Relaxed structures from a DFT study of Ti(N(CH3)2)4 adsorbed on Si-terminated C54-TiSi2(111) precovered with 8.8 Si per nm²

They can include metastable forms and reference structures, such as a clean host or a free molecule. Learned potentials proposed many of the starting structures, and made any amorphous part.

A slab (C8H24N4Si80Ti33), relaxed in rev-vdW-DF2 with the first 40 atoms held:
149
Lattice="13.9682 0 0 -5.9337 13.0041 0 0 0 27.5" pbc="T T F"
Si 10.981 0.555 6
Si 1.509 2.181 6
Si 6.006 3.806 6
Si 10.502 5.432 6
Si 1.03 7.057 6
Si 5.526 8.683 6
Si -3.946 10.308 6
Si 0.551 11.934 6
Si 8.08 1.548 6.934
Si -1.392 3.174 6.934
Si 3.104 4.799 6.934
Si 7.601 6.425 6.934
Si -1.871 8.05 6.934
Si 2.625 9.676 6.934
Si 7.122 11.301 6.934
Si -2.35 12.927 6.934
Ti 13.449 0.798 7.256
Ti 3.977 2.423 7.256
Ti 8.473 4.049 7.256
Ti -0.999 5.674 7.256
Ti 3.498 7.3 7.256
Ti 7.994 8.925 7.256
Ti -1.478 10.551 7.256
Ti 3.019 12.176 7.256
Ti 6.051 0.165 8.19
Ti 10.548 1.791 8.19
Ti 1.076 3.416 8.19
Ti 5.572 5.042 8.19
Ti 10.068 6.667 8.19
Ti 0.597 8.293 8.19
Ti 5.093 9.918 8.19
Ti -4.379 11.544 8.19
Si 1.948 1.04 8.512
Si 6.445 2.666 8.512
Si 10.941 4.291 8.512
Si 1.469 5.917 8.512
Si 5.965 7.542 8.512
Si -3.506 9.168 8.512
Si 0.99 10.793 8.512
Si 5.486 12.419 8.512
Si 8.519 0.416 9.44
Si 12.996 2.064 9.439
Si 3.538 3.68 9.419
Si 8.036 5.286 9.433
Si -1.433 6.945 9.417
Si 3.059 8.548 9.424
Si -1.933 11.807 9.415
Si 7.526 10.182 9.453
Si 4.317 1.3 9.705
Si 8.833 2.912 9.744
Si -0.64 4.55 9.693
Si 3.85 6.162 9.711
Si 8.333 7.774 9.697
Si -1.139 9.433 9.688
Si 3.381 11.029 9.728
Si 7.86 12.658 9.703
Si 10.898 0.653 10.619
Si 10.472 5.505 10.602
Si 1.43 2.253 10.667
Si 5.902 3.893 10.722
Si 0.945 7.132 10.662
Si 5.459 8.746 10.725
Si -4.053 10.371 10.665
Si 0.449 12.015 10.675
Ti 6.829 1.505 10.976
Ti 1.871 4.75 10.987
Ti 6.36 6.372 10.987
Ti -3.103 8.006 11.011
Ti 1.348 9.64 10.953
Ti -3.627 12.861 10.979
Ti 11.334 3.16 11.08
Ti 5.849 11.258 11.145
Ti 13.377 0.869 11.886
Ti 3.828 2.511 11.946
Ti -1.076 5.761 11.889
Ti 3.333 7.36 11.932
Ti 7.934 8.934 11.918
Ti -1.636 10.628 11.909
Ti 2.874 12.226 11.945
Ti 8.306 4.098 11.991
Si 3.714 9.827 12.145
Si 4.785 0.154 12.164
Si -0.157 3.414 12.156
Si 4.352 5.063 12.245
Si 8.97 6.621 12.157
Si -0.591 8.302 12.189
Si 8.312 11.501 12.203
Si 9.25 1.708 12.271
Si 5.228 12.976 13.039
Si 10.658 4.77 13.104
Si 1.847 1.048 13.19
Si 6.247 2.606 13.174
Si 1.389 5.95 13.184
Si 5.57 7.689 13.177
Si -3.621 9.181 13.221
Si 0.802 10.817 13.16
Si 7.122 0.394 13.505
Si 11.78 2.241 13.527
Si 7.221 6.124 13.548
Si 1.675 8.599 13.534
Si 2.111 3.665 13.579
Si -2.604 7.023 13.614
Si 6.35 9.966 13.568
Si -3.28 11.81 13.558
Si 4.356 11.081 14.121
Si 0.169 2.282 14.344
Si 9.446 3.07 14.319
Si 4.523 3.86 14.327
Si -0.861 12.062 14.331
Si -0.266 7.151 14.377
Si 8.674 10.395 14.39
Si 7.213 4.104 14.791
H 2.934 6.802 15.671
H -2.039 9.583 15.788
H -1.47 4.07 15.953
H -2.308 5.606 16.293
H 2.073 5.459 16.478
H 2.397 9.181 16.455
H -0.405 9.78 16.471
C 2.534 6.443 16.645
C -1.45 9.557 16.731
C -1.786 4.759 16.765
H -3.564 7.853 16.808
N 1.576 7.369 17.202
H 3.411 6.314 17.314
H 11.45 4.204 17.39
N -1.562 8.274 17.382
C 2.131 8.691 17.417
H -1.832 10.377 17.372
H 0.413 3.377 17.458
N -0.648 5.21 17.537
C -2.934 7.935 17.718
Ti -0.189 7.041 17.913
H 1.409 9.341 17.939
H 3.051 8.647 18.033
C 0.031 4.11 18.198
H -2.986 6.971 18.251
H -3.393 8.706 18.369
H 0.888 4.47 18.787
H -0.648 3.564 18.884
H 2.033 6.447 19.751
N 0.082 7.247 19.819
H -1.79 8.122 20.249
C 1.294 6.81 20.481
C -0.879 7.782 20.762
H 1.763 7.637 21.053
H 1.097 5.99 21.203
H -0.463 8.649 21.316
H -1.174 7.027 21.519

A slab (C8H24N4Si80Ti33), relaxed in rev-vdW-DF2 with the first 40 atoms held:
149
Lattice="13.9682 0 0 -5.9337 13.0041 0 0 0 27.5" pbc="T T F"
Si 10.981 0.555 6
Si 1.509 2.181 6
Si 6.006 3.806 6
Si 10.502 5.432 6
Si 1.03 7.057 6
Si 5.526 8.683 6
Si -3.946 10.308 6
Si 0.551 11.934 6
Si 8.08 1.548 6.934
Si -1.392 3.174 6.934
Si 3.104 4.799 6.934
Si 7.601 6.425 6.934
Si -1.871 8.05 6.934
Si 2.625 9.676 6.934
Si 7.122 11.301 6.934
Si -2.35 12.927 6.934
Ti 13.449 0.798 7.256
Ti 3.977 2.423 7.256
Ti 8.473 4.049 7.256
Ti -0.999 5.674 7.256
Ti 3.498 7.3 7.256
Ti 7.994 8.925 7.256
Ti -1.478 10.551 7.256
Ti 3.019 12.176 7.256
Ti 6.051 0.165 8.19
Ti 10.548 1.791 8.19
Ti 1.076 3.416 8.19
Ti 5.572 5.042 8.19
Ti 10.068 6.667 8.19
Ti 0.597 8.293 8.19
Ti 5.093 9.918 8.19
Ti -4.379 11.544 8.19
Si 1.948 1.04 8.512
Si 6.445 2.666 8.512
Si 10.941 4.291 8.512
Si 1.469 5.917 8.512
Si 5.965 7.542 8.512
Si -3.506 9.168 8.512
Si 0.99 10.793 8.512
Si 5.486 12.419 8.512
Si 8.518 0.415 9.449
Si 13.003 2.062 9.432
Si 3.54 3.678 9.42
Si 8.038 5.293 9.433
Si -1.432 6.946 9.417
Si 3.061 8.548 9.427
Si 7.525 10.185 9.449
Si -1.931 11.809 9.416
Si 4.323 1.3 9.712
Si 8.829 2.907 9.727
Si -0.638 4.556 9.684
Si 3.859 6.164 9.713
Si 8.327 7.777 9.689
Si -1.139 9.435 9.688
Si 3.38 11.03 9.727
Si 7.862 12.661 9.702
Si 10.903 0.644 10.61
Si 10.478 5.503 10.597
Si 1.429 2.252 10.665
Si 5.903 3.89 10.727
Si 0.948 7.134 10.67
Si 5.465 8.745 10.706
Si -4.055 10.372 10.663
Si 0.442 12.023 10.681
Ti 6.841 1.513 11.009
Ti 11.332 3.156 11.044
Ti 1.87 4.745 10.989
Ti 6.38 6.366 11.021
Ti -3.113 8.003 11.007
Ti 1.349 9.643 10.953
Ti -3.628 12.861 10.981
Ti 5.852 11.259 11.144
Ti 13.375 0.87 11.883
Ti 8.324 4.086 11.933
Ti -1.081 5.761 11.889
Ti 3.339 7.366 11.93
Ti 7.941 8.938 11.914
Ti -1.64 10.628 11.911
Ti 2.876 12.236 11.946
Ti 3.812 2.512 11.96
Si -0.171 3.408 12.13
Si 8.954 6.6 12.142
Si 3.719 9.835 12.137
Si 4.775 0.155 12.196
Si 4.345 5.069 12.243
Si -0.602 8.305 12.19
Si 8.31 11.504 12.201
Si 9.27 1.734 12.336
Si 5.224 12.998 13.04
Si 10.653 4.71 13.09
Si 5.587 7.713 13.136
Si 1.829 1.053 13.189
Si 6.17 2.525 13.238
Si 1.393 5.967 13.171
Si -3.611 9.175 13.223
Si 0.804 10.8 13.153
Si 7.125 0.359 13.527
Si 11.768 2.285 13.489
Si 1.7 8.6 13.538
Si 2.07 3.682 13.551
Si 7.259 6.193 13.633
Si -2.632 6.995 13.585
Si 6.353 9.979 13.559
Si -3.293 11.81 13.554
Si 4.357 11.095 14.118
Si 0.145 2.305 14.344
Si 4.447 3.866 14.314
Si 9.398 3.128 14.353
Si -0.291 7.151 14.359
Si 8.676 10.388 14.381
Si -0.866 11.995 14.352
Si 7.202 4.102 14.681
H 4.425 7.688 15.661
H 4.293 1.508 15.927
H 2.159 6.931 16.096
H 2.548 1.349 16.218
H 6.382 1.925 16.509
N 6.878 4.006 16.534
H 5.787 6.921 16.504
C 4.72 7.183 16.602
C 3.516 1.588 16.702
H 8.11 2.267 16.763
N 3.904 6.008 16.833
H 7.709 5.934 16.917
C 7.087 2.609 17.005
H 8.88 4.591 17.021
H 1.883 5.421 16.995
C 2.498 6.33 16.961
Ti 4.751 4.337 17.12
C 7.84 4.892 17.243
N 3.492 2.909 17.3
H 4.617 7.919 17.426
H 3.707 0.802 17.463
H 1.425 2.972 17.755
H 2.304 6.931 17.873
H 6.948 2.564 18.094
C 2.408 3.036 18.262
H 7.663 4.825 18.325
H 2.464 3.996 18.794
H 2.446 2.224 19.015
N 5.19 4.472 19.022
H 5.351 6.58 19.075
H 5.038 2.401 19.408
C 5.414 5.71 19.741
C 5.292 3.339 19.921
H 6.413 5.729 20.226
H 6.315 3.235 20.344
H 4.668 5.846 20.551
H 4.606 3.452 20.786

A slab (C8H24N4Si80Ti33), relaxed in rev-vdW-DF2 with the first 40 atoms held:
149
Lattice="13.9682 0 0 -5.9337 13.0041 0 0 0 27.5" pbc="T T F"
Si 10.981 0.555 6
Si 1.509 2.181 6
Si 6.006 3.806 6
Si 10.502 5.432 6
Si 1.03 7.057 6
Si 5.526 8.683 6
Si -3.946 10.308 6
Si 0.551 11.934 6
Si 8.08 1.548 6.934
Si -1.392 3.174 6.934
Si 3.104 4.799 6.934
Si 7.601 6.425 6.934
Si -1.871 8.05 6.934
Si 2.625 9.676 6.934
Si 7.122 11.301 6.934
Si -2.35 12.927 6.934
Ti 13.449 0.798 7.256
Ti 3.977 2.423 7.256
Ti 8.473 4.049 7.256
Ti -0.999 5.674 7.256
Ti 3.498 7.3 7.256
Ti 7.994 8.925 7.256
Ti -1.478 10.551 7.256
Ti 3.019 12.176 7.256
Ti 6.051 0.165 8.19
Ti 10.548 1.791 8.19
Ti 1.076 3.416 8.19
Ti 5.572 5.042 8.19
Ti 10.068 6.667 8.19
Ti 0.597 8.293 8.19
Ti 5.093 9.918 8.19
Ti -4.379 11.544 8.19
Si 1.948 1.04 8.512
Si 6.445 2.666 8.512
Si 10.941 4.291 8.512
Si 1.469 5.917 8.512
Si 5.965 7.542 8.512
Si -3.506 9.168 8.512
Si 0.99 10.793 8.512
Si 5.486 12.419 8.512
Si 8.519 0.416 9.439
Si 12.995 2.066 9.44
Si 3.536 3.68 9.419
Si 8.037 5.286 9.433
Si -1.433 6.945 9.417
Si 3.059 8.547 9.424
Si -1.932 11.808 9.414
Si 7.526 10.181 9.453
Si 4.317 1.301 9.705
Si 8.833 2.912 9.744
Si -0.639 4.551 9.695
Si 3.851 6.161 9.713
Si 8.332 7.774 9.696
Si -1.14 9.432 9.687
Si 3.381 11.028 9.727
Si 7.859 12.658 9.702
Si 10.899 0.654 10.62
Si 10.473 5.506 10.6
Si 1.43 2.253 10.666
Si 5.9 3.893 10.722
Si 0.947 7.131 10.663
Si 5.459 8.745 10.726
Si -4.052 10.37 10.665
Si 0.449 12.016 10.674
Ti 1.347 9.641 10.949
Ti 6.829 1.505 10.974
Ti 1.871 4.749 10.99
Ti 6.36 6.37 10.989
Ti -3.104 8.005 11.011
Ti -3.627 12.859 10.976
Ti 11.335 3.161 11.086
Ti 5.848 11.258 11.143
Ti 13.379 0.866 11.884
Ti 3.827 2.512 11.948
Ti -1.073 5.763 11.894
Ti 3.333 7.359 11.935
Ti 7.935 8.934 11.919
Ti -1.637 10.628 11.908
Ti 2.874 12.226 11.943
Ti 8.303 4.097 11.989
Si 3.714 9.827 12.142
Si 4.784 0.156 12.162
Si -0.156 3.411 12.158
Si 8.967 6.62 12.157
Si -0.591 8.303 12.184
Si 8.312 11.499 12.202
Si 9.247 1.707 12.267
Si 4.351 5.063 12.251
Si 5.228 12.973 13.039
Si 10.651 4.782 13.102
Si 1.856 1.042 13.187
Si 6.247 2.604 13.173
Si 1.394 5.952 13.195
Si 5.569 7.687 13.178
Si -3.619 9.178 13.224
Si 0.802 10.821 13.154
Si 7.124 0.394 13.505
Si 11.782 2.234 13.535
Si 1.676 8.605 13.53
Si 2.106 3.663 13.588
Si 7.22 6.122 13.551
Si -2.604 7.024 13.627
Si 6.348 9.964 13.567
Si -3.281 11.805 13.557
Si 4.352 11.079 14.122
Si 0.172 2.259 14.335
Si 9.452 3.069 14.311
Si 4.525 3.856 14.33
Si -0.862 12.062 14.328
Si -0.27 7.16 14.371
Si 8.674 10.392 14.389
Si 7.214 4.099 14.792
H -1.853 4.552 15.626
H -1.549 9.775 15.779
H 3.062 6.337 15.851
H -0.2 4.446 16.291
H 2.375 7.926 16.273
H 0.934 10.181 16.504
C -1.258 4.561 16.567
C 2.697 6.961 16.694
H 10.46 6.092 16.823
H -2.485 8.614 16.752
C -1.694 9.375 16.806
H -1.574 3.665 17.142
H 2.344 4.336 17.122
N -1.463 5.78 17.309
N -0.471 8.814 17.331
N 1.616 6.307 17.4
H 3.568 7.147 17.357
H -2.054 10.217 17.431
C 0.598 9.784 17.484
C 11.122 5.964 17.706
C 2.029 5.021 17.936
Ti -0.112 7.023 17.897
H 1.473 9.33 17.979
H 0.274 10.647 18.099
H 10.745 5.088 18.273
H -2.955 6.852 18.346
H 1.207 4.533 18.482
H 2.886 5.124 18.631
N -0.335 7.027 19.822
H -0.566 4.93 19.896
H -0.231 9.112 20.113
C -0.483 5.794 20.571
C -0.328 8.184 20.693
H -1.397 5.815 21.199
H 0.375 5.615 21.253
H -1.266 8.25 21.283
H 0.507 8.145 21.422

A slab (C8H24N4Si80Ti33), relaxed in rev-vdW-DF2 with the first 40 atoms held:
149
Lattice="13.9682 0 0 -5.9337 13.0041 0 0 0 27.5" pbc="T T F"
Si 10.981 0.555 6
Si 1.509 2.181 6
Si 6.006 3.806 6
Si 10.502 5.432 6
Si 1.03 7.057 6
Si 5.526 8.683 6
Si -3.946 10.308 6
Si 0.551 11.934 6
Si 8.08 1.548 6.934
Si -1.392 3.174 6.934
Si 3.104 4.799 6.934
Si 7.601 6.425 6.934
Si -1.871 8.05 6.934
Si 2.625 9.676 6.934
Si 7.122 11.301 6.934
Si -2.35 12.927 6.934
Ti 13.449 0.798 7.256
Ti 3.977 2.423 7.256
Ti 8.473 4.049 7.256
Ti -0.999 5.674 7.256
Ti 3.498 7.3 7.256
Ti 7.994 8.925 7.256
Ti -1.478 10.551 7.256
Ti 3.019 12.176 7.256
Ti 6.051 0.165 8.19
Ti 10.548 1.791 8.19
Ti 1.076 3.416 8.19
Ti 5.572 5.042 8.19
Ti 10.068 6.667 8.19
Ti 0.597 8.293 8.19
Ti 5.093 9.918 8.19
Ti -4.379 11.544 8.19
Si 1.948 1.04 8.512
Si 6.445 2.666 8.512
Si 10.941 4.291 8.512
Si 1.469 5.917 8.512
Si 5.965 7.542 8.512
Si -3.506 9.168 8.512
Si 0.99 10.793 8.512
Si 5.486 12.419 8.512
Si 8.52 0.418 9.441
Si 12.998 2.065 9.434
Si 3.54 3.68 9.419
Si 8.035 5.291 9.427
Si -1.434 6.942 9.419
Si 3.06 8.55 9.423
Si -1.934 11.807 9.417
Si 7.526 10.181 9.454
Si 4.324 1.3 9.709
Si 8.834 2.918 9.75
Si -0.632 4.554 9.693
Si 3.848 6.163 9.705
Si 8.333 7.774 9.697
Si -1.14 9.435 9.688
Si 3.378 11.03 9.723
Si 7.859 12.666 9.712
Si 10.895 0.648 10.61
Si 10.472 5.511 10.59
Si 1.433 2.256 10.668
Si 5.908 3.888 10.706
Si 0.945 7.133 10.669
Si 5.46 8.745 10.714
Si -4.057 10.376 10.665
Si 0.446 12.016 10.679
Ti 1.349 9.642 10.95
Ti 6.842 1.498 10.984
Ti 1.879 4.75 10.993
Ti 6.361 6.368 10.983
Ti -3.11 8.009 11.003
Ti -3.623 12.865 10.988
Ti 11.329 3.162 11.077
Ti 5.848 11.256 11.133
Ti 13.362 0.885 11.907
Ti 3.827 2.512 11.943
Ti -1.074 5.765 11.892
Ti 3.332 7.36 11.927
Ti 7.935 8.936 11.919
Ti -1.64 10.629 11.91
Ti 2.88 12.228 11.943
Ti 8.297 4.093 12.008
Si 3.713 9.828 12.133
Si 4.782 0.153 12.183
Si -0.158 3.423 12.152
Si 4.36 5.065 12.226
Si 8.992 6.613 12.171
Si -0.592 8.31 12.197
Si 8.309 11.508 12.204
Si 9.279 1.709 12.325
Si 5.237 12.947 13.038
Si 10.697 4.736 13.122
Si 1.844 1.051 13.197
Si 6.198 2.55 13.158
Si 1.393 5.956 13.185
Si 5.556 7.705 13.16
Si -3.617 9.188 13.22
Si 0.803 10.806 13.154
Si 7.126 0.374 13.511
Si 11.7 2.238 13.508
Si 7.194 6.126 13.497
Si 1.698 8.604 13.541
Si 2.1 3.665 13.582
Si -2.617 7.02 13.582
Si 6.348 9.971 13.563
Si -3.285 11.812 13.557
Si 4.341 11.066 14.13
Si 0.154 2.287 14.335
Si 4.515 3.874 14.303
Si 9.527 3.126 14.429
Si -0.275 7.154 14.376
Si 8.671 10.394 14.391
Si -0.863 12.019 14.352
Si 7.134 4.107 14.685
H 8.821 7.09 15.719
H 10.179 0.783 16.093
H 8.436 1.126 16.242
H 6.326 1.614 16.268
H 11.814 2.569 16.326
N 9.692 2.859 16.297
H 9.903 5.881 16.444
H 6.471 7.208 16.468
C 9.433 1.423 16.601
H 11.289 4.252 16.559
C 9.061 6.56 16.664
H 4.747 2.186 16.835
C 11.046 3.206 16.796
C 5.781 1.954 17.16
N 7.91 5.835 17.166
Ti 8.074 3.95 17.341
C 6.768 6.693 17.404
H 9.418 7.316 17.392
H 9.505 1.25 17.685
N 6.412 3.11 17.765
H 5.906 6.111 17.755
H 5.723 1.108 17.875
H 11.075 3.066 17.886
H 7.005 7.473 18.153
H 4.672 3.954 18.627
C 5.673 3.586 18.923
N 8.909 3.773 19.094
H 9.816 5.681 19.11
H 6.21 4.405 19.423
H 8.089 1.87 19.494
H 5.524 2.774 19.662
C 9.74 4.777 19.728
C 8.792 2.595 19.931
H 10.77 4.405 19.914
H 9.769 2.085 20.072
H 9.328 5.073 20.715
H 8.426 2.859 20.944
